Hexagonal In2PbC from first principles

In2PbC was derived from Sc2SnN (P63/mmc; itself a constructed crystal) by replacing Sc by In, then replacing N by C, then replacing Sn by Pb.

Method
Structure relaxed by r2SCAN in a DFT program. Relaxed separately: the hybrid HSE06, PBEsol and the machine-learned potential PET-OMAD-S.

Computing times, on virtual CPUs of a shared AMD EPYC server
Method | k-points | One run
r2SCAN | 11×11×3 | 35 s on 1 CPU
PBEsol | 11×11×3 | 23 s on 1 CPU
r2SCAN+SOC | 11×11×3 | 78 s on 4 CPUs
HISS | 9×9×3 | 29 s on 6 CPUs
HSE06 | 9×9×3 | 28 s on 6 CPUs
PET-OMAD-S | n/a | under 1 s on 1 CPU
One run is the wall time to compute the 8-atom cell from scratch, at fixed geometry with those k-points, plus any analysis of its bands, orbitals and charges, which differs between methods.

A machine-learned potential finds that this structure, once disturbed, distorts and gains at least 13 meV per atom. r2SCAN: This metal's shear constants change too much with the k-mesh or smearing to give. The formation energy's elemental references include diamond-cubic C. HSE06 tends to make a metal's bands too wide and its moments too large, so a GGA is often nearer to measurement. The density of states is a broadened average over interpolated bands, and can be 20% or more from the value at the Fermi level itself.

Structure
Hexagonal, P63/mmc (No. 194), with a = 3.554 Å, c = 15.336 Å
C 2a (0, 0, 0)
In 4f (2/3, 1/3, 0.0795)
Pb 2c (1/3, 2/3, 1/4)

Stability
At 0 K, PBEsol finds no imaginary vibration at the zone centre. In r2SCAN it is unstable against its elements.

Properties
Formation energy (eV/atom): r2SCAN gives 0.570, HSE06 gives 0.660, PBEsol gives 0.637, PET-OMAD-S gives 0.683
Volume per atom (Å³): r2SCAN gives 20.97, HSE06 gives 20.76, PBEsol gives 20.53, PET-OMAD-S gives 20.64
Bulk modulus (GPa): r2SCAN gives 65, HSE06 gives 66, PBEsol gives 67, PET-OMAD-S gives 62
Density of states at E_F (states/eV per atom): r2SCAN gives 0.27, HSE06 gives 0.22, PBEsol gives 0.31
Shear modulus (GPa): PET-OMAD-S gives 26
Debye temperature from elasticity (K): PET-OMAD-S gives 205

It has no band gap in r2SCAN. It has none in HISS or HSE06 either.